Relaxed structures: In0.8125Ga0.1875As0.6875P0.3125/In0.375Al0.625As0.75P0.25 on InP(001)

Each layer is strained to the substrate's lattice, and an alloy is one quasirandom cell.

A superlattice of the two layers (Al13As37Ga5In30P11), relaxed in r2SCAN:
96
Lattice="8.3226 0 0 0 8.3226 0 0 0 34.9214" pbc="T T T"
In 4.165 0.008 0.73
In 8.309 0.012 0.746
Ga 4.104 4.159 0.828
In 0.045 4.15 0.85
P 2.186 4.146 2.231
As 2.081 0.021 2.27
As 6.137 4.227 2.266
As 6.232 8.245 2.316
In 2.105 6.196 3.721
Ga 6.215 6.232 3.723
In 2.108 2.134 3.786
In 6.222 2.084 3.787
As 8.227 6.236 5.146
As 4.255 6.251 5.201
As 8.319 2.078 5.323
As 4.171 2.07 5.366
In 4.206 4.212 6.821
In 8.278 4.218 6.79
In 0 8.259 6.829
In 4.153 8.27 6.86
As 2.071 4.181 8.296
P 2.076 8.297 8.315
As 6.254 4.278 8.421
As 6.237 8.207 8.435
In 2.065 2.048 9.803
In 6.269 2.093 9.842
In 2.096 6.269 9.836
Ga 6.232 6.228 9.894
P 8.234 6.257 11.178
P 0.007 2.067 11.297
P 4.251 6.166 11.253
As 4.168 2.171 11.378
In 0.009 4.204 12.671
Ga 4.161 4.261 12.697
In 4.209 8.245 12.744
In 8.275 8.281 12.71
P 2.183 4.219 14.01
As 6.157 4.278 14.165
As 2.071 8.304 14.21
As 6.252 8.208 14.361
In 2.113 2.207 15.567
In 6.225 2.14 15.681
In 2.096 6.146 15.653
Ga 6.235 6.178 15.738
As 8.264 6.114 17.149
As 0.04 2.213 17.159
As 4.132 2.192 17.206
As 4.227 6.132 17.174
In 0.06 0.007 18.575
In 4.105 0 18.617
Al 0.003 4.156 18.626
Al 4.162 4.161 18.63
As 2.083 4.089 19.995
As 6.243 4.156 19.96
As 6.253 0.002 20.063
P 2.073 0.079 20.134
Al 2.083 2.062 21.448
In 2.083 6.252 21.514
In 6.237 2.098 21.575
In 6.238 6.222 21.568
As 0.142 2.074 22.961
As 4.016 2.072 22.984
As 0.018 6.251 23.1
As 4.141 6.252 23.122
Al 0.045 4.127 24.321
Al 0.077 0.037 24.377
Al 4.077 0.036 24.413
Al 4.111 4.126 24.357
As 6.257 0.11 25.64
As 6.257 4.046 25.595
As 2.059 4.162 25.724
P 2.057 0.003 25.758
Al 2.027 2.059 27.033
Al 2.026 6.265 27.047
Al 6.3 2.096 27.07
In 6.288 6.224 27.076
P 0.019 2.149 28.349
As 4.148 2.157 28.315
As 4.034 6.174 28.443
P 0.128 6.176 28.468
Al 0.058 4.127 29.712
In 0.075 0.04 29.845
Al 4.112 4.123 29.776
In 4.092 0.049 29.864
As 6.257 4.149 30.996
As 2.07 4.025 31.17
As 6.24 8.319 31.303
P 2.09 0.119 31.415
Al 2.091 2.097 32.729
In 6.225 2.174 32.714
In 6.227 6.133 32.701
In 2.091 6.208 32.663
As 0.088 2.121 34.14
As 4.07 2.214 34.217
As 0.01 6.204 34.2
As 4.144 6.107 34.268
